Relaxed structures from a DFT study of an O vacancy in a stack of amorphous ZrO2 between TiN(001) electrodes

They can include metastable forms and reference structures, such as a clean host or a free molecule. Learned potentials proposed many of the starting structures, and made any amorphous part.

A periodic cell (N65O103Ti65Zr52, net moment 0.9 μB), relaxed in r2SCAN:
285
Lattice="10.79 0 0 0 10.79 0 -0.0182 1.309 27.4217" pbc="T T T"
Ti 5.321 2.125 0.046
Ti 9.615 2.95 0.028
Ti 2.886 3.787 0.003
Ti 7.034 4.646 0.043
Ti 3.746 10.469 0.046
N 5.81 0.052 0.08
Ti 7.828 0.404 0.067
Ti 1.34 1.299 0.066
N 0.844 3.358 0.053
Ti 0.452 5.404 0.068
N 2.482 5.843 0.101
Ti 4.549 6.242 0.058
N 6.634 6.662 0.064
Ti 8.688 7.061 0.064
Ti 2.091 7.95 0.103
Ti 6.182 8.715 0.106
Ti 10.437 9.579 0.084
N 1.667 10.011 0.121
N 7.887 0.446 2.133
Ti 9.972 0.872 2.073
Ti 3.325 1.699 2.141
N 5.39 2.119 2.126
Ti 7.465 2.513 2.069
N 9.546 2.934 2.106
N 2.903 3.772 2.117
Ti 4.976 4.194 2.118
N 7.051 4.59 2.103
Ti 9.123 4.992 2.077
N 0.413 5.427 2.139
N 4.558 6.262 2.145
N 8.714 7.082 2.124
Ti 0.014 7.507 2.135
Ti 4.139 8.347 2.137
Ti 8.287 9.168 2.098
N 10.375 9.58 2.147
N 1.251 1.287 2.15
Ti 0.831 3.355 2.159
Ti 2.49 5.838 2.175
Ti 6.634 6.657 2.165
N 2.072 7.924 2.164
N 6.219 8.751 2.158
Ti 1.658 10.007 2.188
N 3.736 10.423 2.155
Ti 5.809 10.844 2.161
N 7.466 2.519 4.216
Ti 9.533 2.931 4.242
N 4.974 4.183 4.243
Ti 7.053 4.588 4.225
N 9.122 5.008 4.235
Ti 0.394 5.42 4.24
N 6.634 6.671 4.244
Ti 8.717 7.081 4.233
Ti 6.222 8.751 4.249
N 8.299 9.16 4.243
Ti 7.895 0.446 4.25
N 9.955 0.862 4.255
Ti 1.228 1.284 4.263
N 3.316 1.697 4.266
Ti 5.395 2.115 4.255
N 0.819 3.354 4.265
Ti 2.905 3.765 4.267
N 2.482 5.846 4.259
Ti 4.557 6.261 4.261
N 10.783 7.502 4.251
Ti 2.074 7.92 4.253
N 4.145 8.336 4.266
Ti 10.361 9.583 4.258
N 1.656 9.994 4.277
Ti 3.734 10.413 4.285
N 5.81 10.822 4.263
Ti 7.465 2.511 6.341
N 7.044 4.591 6.333
Ti 2.464 5.858 6.347
Ti 6.64 6.679 6.323
N 7.884 0.437 6.378
Ti 9.958 0.855 6.435
N 1.231 1.277 6.361
Ti 3.301 1.679 6.408
N 5.39 2.103 6.367
N 9.532 2.935 6.366
Ti 0.816 3.366 6.378
N 2.891 3.778 6.357
Ti 4.972 4.184 6.377
Ti 9.11 5.014 6.38
N 0.397 5.427 6.371
N 4.556 6.264 6.367
N 8.709 7.083 6.357
Ti 10.777 7.51 6.352
N 2.069 7.921 6.406
Ti 4.155 8.335 6.389
N 6.221 8.747 6.383
Ti 8.29 9.14 6.37
N 10.367 9.573 6.388
Ti 1.651 9.987 6.379
N 3.732 10.399 6.378
Ti 5.815 10.822 6.37
Ti 1.152 1.276 8.415
Ti 5.472 2.076 8.424
N 7.455 2.5 8.438
Ti 2.881 3.86 8.393
Ti 7.041 4.598 8.419
Ti 0.373 5.486 8.444
Ti 4.557 6.338 8.449
N 6.633 6.677 8.395
Ti 8.671 7.088 8.443
Ti 3.743 10.301 8.422
Ti 7.88 0.414 8.453
N 3.297 1.66 8.456
Ti 9.467 2.938 8.459
N 0.827 3.392 8.516
N 4.959 4.191 8.518
N 9.099 5.017 8.544
N 2.47 5.854 8.465
N -0.004 7.491 8.487
N 4.164 8.328 8.549
Ti 6.253 8.736 8.479
N 8.292 9.127 8.495
Ti 10.384 9.501 8.461
N 1.643 9.997 8.501
N 5.824 10.823 8.539
N 9.927 0.839 8.629
Ti 2.066 7.89 8.55
O 2.997 3.596 10.45
O 6.962 4.517 10.412
O 9.604 2.982 10.491
O 4.618 6.339 10.53
O 8.631 6.97 10.487
Zr 3.157 1.494 10.571
O 1.107 1.579 10.59
O 5.218 2.094 10.59
O 2.261 7.999 10.589
O 6.259 8.828 10.616
O 10.156 9.476 10.62
O 3.987 10.376 10.633
O 7.937 10.952 10.706
Zr 4.972 4.38 10.778
Zr 9.982 0.847 10.932
Zr 0.908 3.829 10.924
Zr 8.85 5.006 10.956
Zr 4.257 8.249 11.342
Zr 5.976 11.047 11.292
Zr 8.225 8.688 11.421
Zr 0.821 8.603 11.876
O 1.883 4.974 12.275
O 10.31 4.306 12.536
O 0.603 10.516 12.581
O 3.162 1.529 12.652
O 10.079 7.659 12.683
O 9.53 1.587 12.777
O 5.235 4.248 12.822
O 7.86 4.808 12.835
O 5.462 9.768 12.819
O 4.717 7.161 13.036
O 7.475 7.471 13.027
O 2.706 8.855 12.984
O 6.183 1.361 13.101
O 8.406 9.862 13.266
Zr 8.83 3.264 13.735
Zr 6.297 5.937 13.74
Zr 4.588 2.529 13.849
Zr 2.348 10.813 13.801
Zr 1.105 4.741 14.036
Zr 9.786 11.062 14.374
O 2.963 3.687 14.463
Zr 8.986 7.776 14.479
Zr 6.505 10.419 14.476
O 1.76 6.581 14.636
Zr 3.539 7.666 14.693
O 0.989 0.938 14.901
O 10.481 3.288 14.936
O 4.03 11.489 14.89
O 8.059 1.35 14.962
O 10.488 9.213 14.96
O 4.818 5.975 15.192
O 10.04 6.057 15.317
O 7.811 3.887 15.35
O 7.437 6.564 15.493
O 5.106 8.898 15.515
O 2.45 9.485 15.522
O 7.763 9.108 15.602
O 5.251 3.088 15.7
Zr 3.741 4.57 16.17
O 1.586 4.456 16.337
O 6.082 11.226 16.428
O 10.04 11.375 16.531
Zr 7.095 2.311 16.636
Zr 0.286 2.397 16.708
Zr 0.976 6.402 16.746
O 3.067 6.932 16.72
Zr 0.606 9.864 16.727
Zr 3.978 10.487 16.687
Zr 8.637 5.185 16.761
Zr 6.607 8.116 17.015
O 10.538 7.98 17.238
O 1.825 1.008 17.483
O 9.19 2.954 17.498
O 6.935 4.263 17.689
O 3.814 3.872 18.024
O 10.348 5.362 17.951
O 7.996 6.756 18.024
O 5.318 6.686 18.1
O 5.038 9.213 18.058
O 2.333 9.307 18.051
O 4.286 0.912 18.268
O 7.594 9.259 18.453
O 7.409 1.482 18.597
O 0.831 3.075 18.605
Zr 3.576 7.649 18.659
O 10.567 9.864 18.723
Zr 2.853 2.367 18.829
O 1.82 6.446 18.767
Zr 9.274 8.228 18.982
Zr 6.052 10.804 19.14
Zr 6.359 5.369 19.256
Zr 9.039 2.413 19.643
Zr 0.661 5.09 19.721
Zr 1.503 10.22 19.715
O 7.8 3.988 20.23
O 9.909 6.524 20.368
O 3.372 9.464 20.443
O 10.513 1.044 20.53
O 2.373 1.121 20.515
O 5.174 1.528 20.452
O 2.287 3.716 20.465
O 5.198 4.301 20.521
O 3.935 6.827 20.543
O 7.204 6.545 20.745
O 9.016 9.017 20.932
O 5.988 9.784 20.901
O 10.245 3.795 20.951
O 1.063 8.754 20.981
O 7.97 1.556 21.248
O 1.547 6.103 21.51
Zr 3.51 4.953 21.553
Zr 8.669 5.22 21.699
Zr 1.133 2.341 21.848
Zr 6.182 2.814 21.766
Zr 4.151 11.173 21.834
Zr 2.854 8.04 21.895
Zr 6.915 8.252 22.05
Zr 9.264 10.876 21.985
Zr 10.446 7.706 22.134
O 2.713 1.511 22.921
O 4.558 3.904 22.946
O 8.476 7.079 22.902
O 5.447 1.407 22.979
O 1.89 3.903 23.038
O 7.516 4.028 22.991
O 10.402 1.673 23.089
O 3.414 6.329 23.148
O 3.818 9.498 23.074
O 10.389 9.6 23.133
O 7.732 9.991 23.114
O 10.293 5.623 23.162
O 5.808 7.21 23.221
O 1.361 7.809 23.414
Zr 1.506 5.738 23.908
Zr 3.356 2.81 24.526
Zr 4.877 5.949 24.67
Zr 9.129 6.371 24.865
Zr 0.244 8.893 24.979
Zr 10.277 2.147 25.131
Zr 7.306 3.634 25.134
Zr 4.082 9.75 25.137
Zr 8.012 10.344 25.133
O 8.059 1.682 25.208
O 5.29 3.652 25.338
O 9.423 4.142 25.289
O 2.961 4.986 25.27
O 1.4 2.611 25.373
O 8.874 8.417 25.376
O 10.226 10.853 25.436
O 3.77 11.784 25.416
O 0.36 6.691 25.451
O 4.404 7.654 25.483
O 2.109 9.364 25.504
O 6.105 10.007 25.453
N 7.433 3.811 27.325
N 9.097 6.308 27.302
N 9.979 2.17 27.353
N 3.318 3.028 27.411
N 4.956 5.534 27.358
N 0.011 8.815 27.381
N 4.116 9.671 27.415
N 8.253 10.449 27.393

A periodic cell (N65O103Ti65Zr52, net moment 0.8 μB), relaxed in r2SCAN:
285
Lattice="10.79 0 0 0 10.79 0 -0.0182 1.309 27.4217" pbc="T T T"
N 3.307 1.685 0.025
Ti 9.592 2.941 0.026
Ti 2.832 3.757 0.047
Ti 7.012 4.626 0.025
N 5.788 0.029 0.088
Ti 7.813 0.396 0.073
Ti 1.313 1.267 0.079
Ti 5.298 2.069 0.058
N 0.811 3.336 0.062
Ti 0.418 5.392 0.061
N 2.458 5.822 0.098
Ti 4.532 6.247 0.051
N 6.614 6.647 0.065
Ti 8.668 7.048 0.064
Ti 2.069 7.919 0.106
Ti 6.166 8.708 0.11
Ti 10.414 9.559 0.085
N 1.644 9.986 0.132
Ti 3.719 10.433 0.053
N 7.864 0.43 2.136
Ti 9.947 0.852 2.079
N 5.366 2.098 2.132
Ti 7.44 2.499 2.072
N 9.519 2.918 2.106
N 2.876 3.751 2.132
Ti 4.953 4.178 2.089
N 7.026 4.572 2.097
Ti 9.093 4.979 2.076
N 0.387 5.41 2.138
N 4.537 6.242 2.139
N 8.692 7.065 2.123
Ti 10.782 7.49 2.142
Ti 4.118 8.321 2.143
Ti 8.269 9.15 2.104
N 1.227 1.267 2.159
Ti 3.3 1.677 2.157
Ti 0.802 3.336 2.165
Ti 2.468 5.821 2.175
Ti 6.613 6.639 2.162
N 2.051 7.904 2.171
N 6.198 8.732 2.16
N 10.353 9.562 2.15
Ti 1.633 9.985 2.196
N 3.714 10.4 2.162
Ti 5.789 10.824 2.17
N 7.445 2.503 4.216
Ti 9.511 2.917 4.242
N 4.954 4.167 4.236
Ti 7.029 4.571 4.226
N 9.1 4.993 4.234
Ti 0.372 5.403 4.243
N 6.613 6.654 4.242
Ti 8.695 7.064 4.234
N 8.279 9.144 4.246
Ti 7.875 0.432 4.252
N 9.934 0.846 4.258
Ti 1.206 1.267 4.269
N 3.295 1.679 4.273
Ti 5.374 2.099 4.255
N 0.797 3.338 4.27
Ti 2.884 3.75 4.266
N 2.462 5.829 4.26
Ti 4.538 6.242 4.258
N 10.762 7.486 4.254
Ti 2.054 7.902 4.258
N 4.125 8.318 4.27
Ti 6.201 8.736 4.251
Ti 10.341 9.566 4.264
N 1.635 9.976 4.284
Ti 3.713 10.394 4.292
N 5.789 10.805 4.269
Ti 7.446 2.499 6.341
N 7.025 4.577 6.332
Ti 2.448 5.844 6.347
Ti 6.621 6.663 6.323
N 7.865 0.424 6.381
Ti 9.938 0.842 6.436
N 1.212 1.263 6.366
Ti 3.283 1.666 6.408
N 5.372 2.09 6.37
N 9.514 2.922 6.369
Ti 0.797 3.353 6.381
N 2.873 3.764 6.359
Ti 4.954 4.17 6.383
Ti 9.09 5 6.381
N 0.378 5.413 6.372
N 4.537 6.249 6.366
N 8.69 7.069 6.359
Ti 10.759 7.496 6.353
N 2.051 7.907 6.41
Ti 4.137 8.32 6.391
N 6.203 8.733 6.385
Ti 8.271 9.126 6.371
N 10.349 9.559 6.391
Ti 1.633 9.972 6.384
N 3.714 10.385 6.383
Ti 5.798 10.809 6.373
Ti 1.135 1.266 8.417
Ti 5.455 2.067 8.426
N 7.439 2.488 8.438
Ti 2.868 3.847 8.395
Ti 7.022 4.586 8.419
Ti 0.359 5.474 8.443
N 6.616 6.666 8.396
Ti 8.655 7.078 8.446
Ti 3.726 10.29 8.427
Ti 7.866 0.404 8.457
N 3.281 1.649 8.46
Ti 9.45 2.925 8.464
N 0.811 3.381 8.515
N 4.942 4.181 8.52
N 9.082 5.005 8.543
N 2.453 5.842 8.467
Ti 4.54 6.326 8.451
N 10.77 7.479 8.489
N 4.148 8.317 8.548
Ti 6.237 8.723 8.482
N 8.276 9.115 8.495
Ti 10.368 9.489 8.465
N 1.627 9.985 8.505
N 5.808 10.812 8.54
N 9.913 0.828 8.631
Ti 2.051 7.878 8.556
O 2.985 3.587 10.449
O 6.947 4.508 10.409
O 9.591 2.973 10.491
O 4.604 6.332 10.531
O 8.623 6.964 10.488
Zr 3.144 1.487 10.578
O 1.094 1.577 10.586
O 5.203 2.088 10.588
O 2.255 7.989 10.592
O 6.249 8.82 10.616
O 10.144 9.468 10.62
O 3.976 10.371 10.639
O 7.927 10.951 10.701
Zr 4.959 4.376 10.787
Zr 9.976 0.833 10.947
Zr 0.896 3.823 10.925
Zr 8.837 4.999 10.95
Zr 5.969 11.047 11.296
Zr 4.252 8.242 11.352
Zr 8.214 8.684 11.427
Zr 0.819 8.601 11.878
O 1.881 4.968 12.272
O 10.302 4.318 12.525
O 0.614 10.517 12.56
O 3.15 1.54 12.657
O 10.082 7.66 12.69
O 9.538 1.593 12.781
O 5.229 4.247 12.825
O 7.85 4.81 12.822
O 5.465 9.767 12.818
O 4.722 7.159 13.042
O 7.478 7.473 13.027
O 2.706 8.851 12.988
O 6.176 1.369 13.095
O 8.416 9.873 13.251
Zr 8.828 3.276 13.734
Zr 6.308 5.939 13.753
Zr 2.345 10.812 13.8
Zr 4.578 2.536 13.855
Zr 1.106 4.754 14.036
Zr 9.772 11.071 14.386
O 2.956 3.693 14.474
Zr 8.988 7.798 14.484
Zr 6.479 10.442 14.486
O 1.767 6.584 14.641
Zr 3.546 7.667 14.705
O 0.98 0.946 14.878
O 10.484 3.31 14.922
O 4.068 11.464 14.868
O 8.055 1.383 14.958
O 10.491 9.236 14.968
O 4.819 5.975 15.196
O 7.8 3.93 15.332
O 10.039 6.081 15.331
O 7.436 6.595 15.493
O 5.11 8.912 15.509
O 2.447 9.495 15.526
O 7.762 9.145 15.584
O 5.242 3.095 15.705
Zr 3.737 4.583 16.184
O 1.582 4.463 16.353
O 6.097 11.245 16.465
O 10.047 11.407 16.542
Zr 7.1 2.362 16.625
Zr 0.297 2.429 16.698
O 3.073 6.939 16.73
Zr 0.625 9.903 16.738
Zr 3.975 10.486 16.69
Zr 8.643 5.21 16.775
Zr 0.98 6.42 16.759
Zr 6.62 8.14 17.018
O 10.557 8.017 17.234
O 1.858 1.061 17.413
O 9.194 3.022 17.465
O 6.915 4.301 17.677
O 3.817 3.9 18.046
O 10.354 5.397 17.97
O 8.011 6.788 18.016
O 5.058 9.236 18.046
O 5.331 6.716 18.095
O 2.373 9.338 18.061
O 4.281 0.943 18.243
O 7.636 9.296 18.42
O 7.446 1.557 18.576
O 0.797 3.068 18.626
Zr 3.593 7.654 18.697
O 10.626 9.888 18.736
Zr 2.853 2.37 18.817
O 1.811 6.479 18.769
Zr 9.3 8.256 18.96
Zr 6.081 10.895 19.048
Zr 6.328 5.381 19.267
Zr 9.088 2.484 19.628
Zr 0.684 5.12 19.747
Zr 1.554 10.159 19.762
O 7.826 4.051 20.198
O 5.162 1.617 20.406
O 9.924 6.562 20.375
O 2.384 1.102 20.493
O 10.526 1.086 20.533
O 2.295 3.7 20.47
O 3.918 6.739 20.513
O 3.501 9.443 20.466
O 5.228 4.315 20.585
O 7.198 6.593 20.713
O 6.123 9.963 20.807
O 9.085 9.069 20.905
O 10.254 3.824 20.958
O 1.187 8.704 21.005
O 8.006 1.63 21.238
Zr 3.508 4.924 21.593
O 1.559 6.043 21.551
Zr 8.643 5.297 21.681
Zr 1.117 2.355 21.814
Zr 6.22 2.807 21.759
Zr 4.154 11.21 21.774
Zr 6.931 8.404 21.904
Zr 3.126 8.041 22.042
Zr 9.291 10.929 21.978
Zr 10.511 7.751 22.107
O 5.265 7.914 22.613
O 5.471 1.402 22.944
O 2.729 1.566 22.869
O 8.357 7.109 22.931
O 4.548 3.907 23.029
O 7.514 4.075 22.997
O 10.4 1.683 23.093
O 1.83 3.883 23.065
O 10.254 5.688 23.136
O 10.431 9.624 23.109
O 3.555 9.745 23.138
O 7.763 10.06 23.102
O 3.435 6.24 23.243
O 1.415 7.797 23.418
Zr 1.455 5.73 23.879
Zr 3.311 2.729 24.511
Zr 9.088 6.398 24.832
Zr 4.694 5.72 24.918
Zr 0.248 8.889 24.955
Zr 10.255 2.14 25.13
Zr 7.291 3.631 25.116
Zr 4.077 9.712 25.124
Zr 7.998 10.345 25.124
O 8.034 1.681 25.215
O 9.395 4.139 25.279
O 2.855 4.891 25.335
O 1.379 2.548 25.396
O 5.254 3.547 25.385
O 0.321 6.686 25.439
O 4.466 7.614 25.431
O 8.869 8.426 25.372
O 10.206 10.845 25.434
O 3.746 11.743 25.427
O 2.103 9.32 25.537
O 6.096 10 25.455
N 7.407 3.793 27.32
N 4.916 5.511 27.302
N 9.068 6.297 27.301
N 9.955 2.155 27.356
N -0.01 8.801 27.387
N 4.1 9.646 27.416
N 8.235 10.438 27.395

A periodic cell (N65O103Ti65Zr52), relaxed in r2SCAN:
285
Lattice="10.79 0 0 0 10.79 0 -0.0182 1.309 27.4217" pbc="T T T"
N 3.309 1.709 0.006
Ti 5.242 2.094 0.048
Ti 9.674 2.94 0.023
N 0.83 3.361 0.044
Ti 2.873 3.797 0.009
N 4.122 8.363 -0.003
N 5.808 0.063 0.075
Ti 7.842 0.326 0.058
Ti 1.318 1.287 0.073
Ti 0.444 5.411 0.07
N 2.465 5.849 0.091
Ti 4.515 6.237 0.063
N 6.609 6.668 0.071
Ti 8.687 7.076 0.061
Ti 2.079 7.959 0.125
Ti 6.174 8.734 0.111
Ti 10.403 9.593 0.091
N 1.657 10.01 0.129
Ti 3.738 10.458 0.051
N 7.871 0.457 2.123
Ti 9.946 0.875 2.067
N 5.381 2.121 2.127
N 9.53 2.933 2.102
N 2.889 3.771 2.12
Ti 4.976 4.188 2.119
N 7.035 4.589 2.083
Ti 9.098 4.98 2.065
N 0.394 5.424 2.133
N 4.546 6.259 2.147
N 8.699 7.08 2.123
Ti 0.006 7.501 2.135
Ti 4.119 8.354 2.146
Ti 8.277 9.178 2.107
N 1.236 1.288 2.155
Ti 3.319 1.689 2.159
Ti 7.452 2.537 2.203
Ti 0.805 3.364 2.166
Ti 2.475 5.851 2.182
Ti 6.623 6.637 2.169
N 2.059 7.923 2.175
N 6.209 8.749 2.16
N 10.359 9.581 2.156
Ti 1.643 9.995 2.199
N 3.725 10.424 2.163
Ti 5.798 10.856 2.163
Ti 7.886 0.435 4.24
N 7.455 2.52 4.226
Ti 9.537 2.932 4.243
N 4.961 4.184 4.246
Ti 7.038 4.603 4.222
N 9.109 5.01 4.228
Ti 0.381 5.419 4.229
N 6.621 6.675 4.246
Ti 8.703 7.083 4.236
N 8.288 9.157 4.244
N 9.944 0.862 4.255
Ti 1.216 1.285 4.26
N 3.299 1.695 4.271
Ti 5.366 2.113 4.253
N 0.812 3.356 4.269
Ti 2.892 3.768 4.268
N 2.469 5.848 4.262
Ti 4.543 6.258 4.256
N 10.772 7.503 4.25
Ti 2.061 7.919 4.252
N 4.132 8.337 4.268
Ti 6.211 8.753 4.255
Ti 10.347 9.585 4.266
N 1.643 9.992 4.282
Ti 3.725 10.411 4.289
N 5.798 10.821 4.266
Ti 7.455 2.515 6.314
N 7.034 4.594 6.339
Ti 2.449 5.853 6.347
Ti 6.631 6.68 6.324
N 7.874 0.435 6.385
Ti 9.95 0.853 6.448
N 1.221 1.278 6.361
Ti 3.285 1.683 6.409
N 5.378 2.105 6.374
N 9.523 2.937 6.369
Ti 0.808 3.367 6.382
N 2.88 3.779 6.355
Ti 4.959 4.188 6.385
Ti 9.101 5.02 6.387
N 0.385 5.427 6.371
N 4.545 6.263 6.367
N 8.698 7.085 6.353
Ti 10.766 7.513 6.354
N 2.059 7.92 6.407
Ti 4.147 8.329 6.389
N 6.21 8.745 6.38
Ti 8.277 9.133 6.372
N 10.357 9.573 6.388
Ti 1.645 9.988 6.378
N 3.722 10.399 6.382
Ti 5.803 10.82 6.379
Ti 1.144 1.274 8.417
Ti 5.466 2.078 8.425
N 7.445 2.5 8.418
Ti 2.873 3.857 8.391
Ti 7.028 4.61 8.421
Ti 0.363 5.489 8.446
Ti 4.543 6.333 8.448
N 6.623 6.673 8.395
Ti 8.665 7.088 8.438
Ti 3.734 10.299 8.422
Ti 7.871 0.408 8.455
N 3.292 1.659 8.454
Ti 9.461 2.941 8.457
N 0.814 3.392 8.514
N 4.952 4.191 8.52
N 9.089 5.017 8.547
N 2.461 5.856 8.465
N 10.777 7.491 8.488
Ti 2.056 7.887 8.55
Ti 6.244 8.736 8.472
N 8.284 9.131 8.497
Ti 10.375 9.507 8.457
N 1.634 9.995 8.502
N 5.815 10.825 8.547
N 9.915 0.84 8.63
N 4.153 8.329 8.551
O 6.957 4.515 10.411
O 9.592 2.983 10.492
O 2.989 3.593 10.451
O 4.609 6.339 10.529
O 8.625 6.974 10.488
Zr 3.146 1.494 10.568
O 1.1 1.581 10.591
O 5.209 2.094 10.588
O 2.254 7.995 10.588
O 6.252 8.828 10.614
O 10.15 9.479 10.625
O 3.976 10.374 10.636
O 7.928 10.953 10.705
Zr 4.965 4.378 10.769
Zr 9.972 0.852 10.913
Zr 0.904 3.832 10.918
Zr 8.847 5.009 10.945
Zr 4.253 8.245 11.331
Zr 5.966 11.045 11.282
Zr 8.218 8.692 11.412
Zr 0.819 8.606 11.871
O 1.887 4.975 12.27
O 10.313 4.311 12.532
O 0.616 10.515 12.589
O 3.166 1.53 12.651
O 10.091 7.649 12.681
O 9.54 1.585 12.77
O 5.237 4.249 12.817
O 7.862 4.804 12.83
O 5.469 9.771 12.818
O 4.726 7.159 13.028
O 7.481 7.473 13.023
O 2.716 8.848 12.977
O 6.189 1.363 13.091
O 8.416 9.861 13.265
Zr 8.843 3.263 13.722
Zr 6.304 5.935 13.727
Zr 4.599 2.528 13.838
Zr 2.366 10.803 13.791
Zr 1.112 4.739 14.028
Zr 9.802 11.063 14.363
O 2.972 3.685 14.46
Zr 8.997 7.774 14.469
Zr 6.523 10.421 14.464
O 1.777 6.576 14.636
Zr 3.553 7.661 14.684
O 1.015 0.908 14.926
O 8.064 1.344 14.95
O 10.505 3.267 14.919
O 4.046 11.486 14.884
O 10.497 9.212 14.951
O 4.835 5.974 15.188
O 7.839 3.88 15.346
O 10.058 6.049 15.31
O 7.452 6.558 15.486
O 5.121 8.891 15.508
O 2.47 9.473 15.512
O 7.775 9.102 15.597
O 5.268 3.086 15.69
Zr 3.754 4.569 16.16
O 1.597 4.453 16.339
O 6.098 11.217 16.428
O 10.044 11.38 16.52
Zr 7.107 2.309 16.621
Zr 0.306 2.395 16.701
Zr 0.993 6.403 16.737
O 3.086 6.924 16.719
Zr 0.626 9.877 16.706
Zr 3.996 10.475 16.672
Zr 8.655 5.185 16.752
Zr 6.617 8.109 16.998
O 10.557 7.985 17.224
O 1.82 0.998 17.508
O 9.218 2.954 17.49
O 6.951 4.263 17.675
O 10.367 5.364 17.945
O 3.833 3.87 18.013
O 8.009 6.754 18.017
O 5.054 9.206 18.049
O 2.355 9.304 18.038
O 5.332 6.683 18.109
O 4.289 0.909 18.247
O 7.61 9.264 18.431
O 7.426 1.488 18.578
O 0.852 3.079 18.611
Zr 3.59 7.648 18.658
O 10.59 9.878 18.704
Zr 2.877 2.374 18.831
O 1.834 6.452 18.762
Zr 9.293 8.246 18.945
Zr 6.069 10.802 19.111
Zr 6.388 5.367 19.244
Zr 9.077 2.406 19.617
Zr 0.693 5.085 19.706
Zr 1.531 10.244 19.684
O 7.833 3.979 20.197
O 9.935 6.539 20.345
O 5.175 1.526 20.412
O 3.386 9.477 20.443
O 10.548 1.048 20.527
O 2.393 1.133 20.52
O 2.321 3.736 20.469
O 5.211 4.304 20.513
O 3.928 6.833 20.553
O 7.236 6.521 20.751
O 10.27 3.803 20.945
O 9.064 9.027 20.901
O 6.012 9.793 20.874
O 1.078 8.77 20.961
O 7.994 1.531 21.202
O 1.527 6.132 21.516
Zr 3.537 4.97 21.587
Zr 6.227 2.796 21.673
Zr 8.703 5.212 21.692
Zr 4.164 11.189 21.83
Zr 1.155 2.355 21.852
Zr 2.867 8.056 21.903
Zr 6.954 8.271 22.017
Zr 9.3 10.875 21.988
Zr 10.487 7.69 22.058
O 5.485 1.449 22.937
O 2.75 1.548 22.914
O 7.598 3.929 22.902
O 8.549 7.132 22.881
O 1.927 3.929 23.032
O 4.646 4.011 23.002
O 10.426 1.654 23.086
O 3.789 9.535 23.077
O 7.739 10.018 23.085
O 10.285 5.624 23.175
O 3.396 6.368 23.158
O 5.782 7.291 23.157
O 10.356 9.529 23.15
O 1.315 7.815 23.416
Zr 1.501 5.754 23.929
Zr 3.344 2.83 24.559
Zr 4.942 5.981 24.649
Zr 7.207 3.595 24.957
Zr 8.995 6.286 24.956
Zr 0.272 8.921 25.03
Zr 10.245 2.142 25.15
Zr 4.091 9.753 25.146
Zr 8.005 10.318 25.116
O 8.035 1.657 25.216
O 9.338 4.108 25.317
O 2.974 4.988 25.275
N 7.019 5.668 25.279
O 8.883 8.388 25.347
O 1.371 2.625 25.367
O 5.246 3.485 25.408
O 0.31 6.74 25.422
O 6.102 10.01 25.443
O 10.213 10.842 25.425
O 3.742 11.778 25.42
O 4.4 7.672 25.477
O 2.101 9.392 25.505
N 9.07 6.281 27.286
N 9.948 2.176 27.352
N 4.935 5.507 27.37
Ti 6.957 6.036 27.387
N 0.006 8.823 27.377
N 8.248 10.435 27.384
